Relaxed structures: Fd-3m Si(110) on R-3m CuRhO2(10-14)

3 cells of Si(110) on 3 of CuRhO2(10-14), with [1-1-2] along [20-2-1]; the film is strained by +0.8% and −2.0% in the plane and +0.4% along its normal. The learned potential PET-MAD placed the film on the substrate, for up to three pairs of terminations. DFT then relaxed up to 6 Å on each side of the interface, with the rest of the substrate held and the rest of the film rigid, and the same atoms of each slab alone.

The interface (Cu30H6O60Rh30Si72), relaxed in r2SCAN+rVV10:
198
Lattice="0 6.7063 0 -9.2158 0 0 0 0 60.48" pbc="T T F"
O -6.147 3.309 7.352
O -3.075 3.309 7.352
O -0.003 3.309 7.352
Rh -7.684 3.411 8.444
Rh -4.612 3.411 8.444
Rh -1.54 3.411 8.444
Cu -7.682 1.103 9.037
Cu -4.61 1.103 9.037
Cu -1.538 1.103 9.037
O -7.681 6.052 9.47
O -4.609 6.052 9.47
O -1.537 6.052 9.47
O -6.147 3.777 9.78
O -3.075 3.777 9.78
O -0.003 3.777 9.78
Rh -6.145 5.554 10.65
Rh -3.073 5.554 10.65
Rh -0.001 5.554 10.65
Cu -6.148 2.244 10.786
Cu -3.076 2.244 10.786
Cu -0.004 2.244 10.786
O -6.144 0.627 11.676
O -3.072 0.627 11.676
O -0.001 0.627 11.676
O -7.68 5.114 11.973
O -4.608 5.114 11.973
O -1.536 5.114 11.973
Rh -7.68 0.21 12.937
Rh -4.608 0.21 12.937
Rh -1.536 0.21 12.937
Cu -7.68 3.563 12.937
Cu -4.608 3.563 12.937
Cu -1.536 3.563 12.937
O -7.68 2.011 13.904
O -4.608 2.011 13.904
O -1.536 2.011 13.904
O -6.144 6.521 14.228
O -3.072 6.521 14.228
O 0 6.521 14.228
Rh -6.144 1.617 15.195
Rh -3.072 1.617 15.195
Rh 0 1.617 15.195
Cu -6.144 4.97 15.195
Cu -3.072 4.97 15.195
Cu 0 4.97 15.195
O -6.144 3.418 16.162
O -3.072 3.418 16.162
O 0 3.418 16.162
O -7.68 1.222 16.485
O -4.608 1.222 16.485
O -1.536 1.222 16.485
Rh -7.68 3.024 17.452
Rh -4.608 3.024 17.452
Rh -1.536 3.024 17.452
Cu -7.68 6.377 17.452
Cu -4.608 6.377 17.452
Cu -1.536 6.377 17.452
O -7.68 4.825 18.419
O -4.608 4.825 18.419
O -1.536 4.825 18.419
O -6.144 2.629 18.743
O -3.072 2.629 18.743
O 0 2.629 18.743
Cu -6.144 1.078 19.71
Cu -3.072 1.078 19.71
Cu 0 1.078 19.71
Rh -6.144 4.431 19.71
Rh -3.072 4.431 19.71
Rh 0 4.431 19.71
O -6.144 6.233 20.677
O -3.072 6.233 20.677
O 0 6.233 20.677
O -7.68 4.036 21.001
O -4.608 4.036 21.001
O -1.536 4.036 21.001
Cu -7.68 2.485 21.968
Cu -4.608 2.485 21.968
Cu -1.536 2.485 21.968
Rh -7.68 5.838 21.968
Rh -4.608 5.838 21.968
Rh -1.536 5.838 21.968
O -7.68 0.933 22.935
O -4.608 0.933 22.935
O -1.536 0.933 22.935
O -6.144 5.444 23.259
O -3.072 5.444 23.259
O 0 5.444 23.259
Rh -6.134 0.549 24.215
Rh -3.072 0.543 24.23
Rh -0.01 0.544 24.215
Cu -6.125 3.883 24.187
Cu -3.049 3.89 24.232
Cu -0.042 3.883 24.198
O -3.059 2.344 25.212
O -0.04 2.345 25.172
O -6.122 2.36 25.17
O -1.542 0.12 25.525
O -7.679 0.183 25.468
O -4.603 0.157 25.526
Rh -7.674 1.94 26.435
Cu -7.741 5.352 26.356
Rh -4.611 1.937 26.519
Rh -1.547 1.898 26.51
Cu -4.526 5.333 26.53
Cu -1.6 5.285 26.529
O -7.761 3.787 27.197
O -1.575 3.702 27.485
O -4.517 3.757 27.464
O -9.167 1.438 27.725
O -6.174 1.461 27.7
O -3.086 1.413 27.752
Cu -6.253 6.394 28.39
Rh -6.267 3.915 28.489
Rh -9.135 3.429 28.607
Cu -9.046 6.396 28.564
Cu -3.135 6.466 28.668
Rh -3.062 3.408 28.862
O -1.304 2.586 29.889
O -4.944 3.31 29.95
O -7.82 2.709 30.252
Si -0.346 5.299 30.549
Si -5.899 0.256 30.62
Si -2.655 4.999 30.571
Si -6.177 2.553 30.777
Si -3.63 0.344 30.928
Si -0.127 3.029 31.009
Si -3.502 3.925 32.591
Si -8.878 6.179 32.628
Si -2.776 1.667 32.665
Si -5.844 3.819 32.731
Si -6.573 6.048 32.662
Si -0.448 1.659 32.832
Si -5.843 0.503 34.588
Si -3.525 0.53 34.6
Si -6.579 2.734 34.648
Si -2.767 5.002 34.568
Si -0.442 5.047 34.568
Si -8.903 2.827 34.676
Si -2.766 1.656 36.534
Si -0.441 1.654 36.534
Si -5.838 3.892 36.534
Si -3.513 3.89 36.534
Si -8.91 6.127 36.534
Si -6.585 6.125 36.534
Si -5.838 0.539 38.462
Si -3.513 0.537 38.462
Si -8.91 2.774 38.462
Si -6.585 2.772 38.462
Si -2.766 5.009 38.462
Si -0.441 5.007 38.462
Si -2.766 1.656 40.39
Si -0.441 1.654 40.39
Si -5.838 3.892 40.39
Si -3.513 3.89 40.39
Si -8.91 6.127 40.39
Si -6.585 6.125 40.39
Si -5.838 0.539 42.318
Si -3.513 0.537 42.318
Si -8.91 2.774 42.318
Si -6.585 2.772 42.318
Si -2.766 5.009 42.318
Si -0.441 5.007 42.318
Si -2.766 1.656 44.246
Si -0.441 1.654 44.246
Si -5.838 3.892 44.246
Si -3.513 3.89 44.246
Si -8.91 6.127 44.246
Si -6.585 6.125 44.246
Si -5.838 0.539 46.174
Si -3.513 0.537 46.174
Si -8.91 2.774 46.174
Si -6.585 2.772 46.174
Si -2.766 5.009 46.174
Si -0.441 5.007 46.174
Si -2.762 1.659 48.094
Si -0.439 1.653 48.095
Si -5.834 3.894 48.094
Si -3.511 3.889 48.095
Si -8.906 6.129 48.094
Si -6.583 6.124 48.095
Si -5.835 0.542 50.014
Si -3.508 0.536 50.015
Si -8.907 2.777 50.014
Si -6.58 2.772 50.015
Si -2.763 5.013 50.014
Si -0.436 5.007 50.015
Si -0.443 1.648 51.924
Si -2.766 1.673 51.924
Si -5.838 3.908 51.924
Si -3.515 3.884 51.924
Si -8.91 6.144 51.924
Si -6.587 6.119 51.924
H -6.061 0.109 53.138
H -3.298 0.978 53.136
H -9.133 2.344 53.138
H -6.37 3.213 53.136
H -2.989 4.58 53.138
H -0.226 5.448 53.136

The strained slab of Fd-3m Si(110) alone (H6Si72), relaxed in r2SCAN+rVV10:
78
Lattice="0 6.7063 0 -9.2158 0 0 0 0 35.84" pbc="T T F"
Si -3.332 0.64 6.619
Si -6.404 2.876 6.619
Si -0.26 5.111 6.619
Si -5.525 0.823 7.327
Si -8.597 3.059 7.327
Si -2.453 5.294 7.327
Si -2.784 1.642 8.714
Si -5.856 3.878 8.714
Si -8.928 6.113 8.714
Si -0.457 1.624 8.779
Si -3.529 3.86 8.779
Si -6.601 6.095 8.779
Si -5.826 0.547 10.703
Si -3.497 0.548 10.678
Si -8.899 2.783 10.703
Si -6.569 2.784 10.678
Si -2.755 5.018 10.703
Si -0.425 5.019 10.678
Si -2.76 1.653 12.624
Si -0.435 1.651 12.624
Si -5.832 3.888 12.624
Si -3.507 3.887 12.624
Si -8.904 6.124 12.624
Si -6.579 6.122 12.624
Si -5.832 0.535 14.552
Si -3.507 0.533 14.552
Si -8.904 2.771 14.552
Si -6.579 2.769 14.552
Si -2.76 5.006 14.552
Si -0.435 5.004 14.552
Si -2.76 1.653 16.48
Si -0.435 1.651 16.48
Si -5.832 3.888 16.48
Si -3.507 3.887 16.48
Si -8.904 6.124 16.48
Si -6.579 6.122 16.48
Si -5.832 0.535 18.408
Si -3.507 0.533 18.408
Si -8.904 2.771 18.408
Si -6.579 2.769 18.408
Si -2.76 5.006 18.408
Si -0.435 5.004 18.408
Si -2.76 1.653 20.335
Si -0.435 1.651 20.336
Si -5.832 3.888 20.335
Si -3.507 3.887 20.336
Si -8.904 6.124 20.335
Si -6.579 6.122 20.336
Si -5.832 0.535 22.263
Si -3.507 0.533 22.264
Si -8.904 2.771 22.263
Si -6.579 2.769 22.264
Si -2.76 5.006 22.263
Si -0.435 5.004 22.264
Si -2.756 1.655 24.183
Si -0.433 1.65 24.184
Si -5.828 3.891 24.183
Si -3.505 3.886 24.184
Si -8.9 6.126 24.183
Si -6.577 6.121 24.184
Si -5.829 0.539 26.103
Si -3.502 0.533 26.105
Si -8.901 2.774 26.103
Si -6.574 2.768 26.105
Si -2.757 5.01 26.103
Si -0.43 5.004 26.105
Si -0.437 1.645 28.013
Si -2.76 1.67 28.014
Si -5.832 3.905 28.014
Si -3.509 3.88 28.013
Si -8.904 6.14 28.014
Si -6.581 6.116 28.013
H -6.055 0.105 29.228
H -3.292 0.974 29.225
H -9.127 2.341 29.228
H -6.364 3.21 29.225
H -2.984 4.576 29.228
H -0.22 5.445 29.225
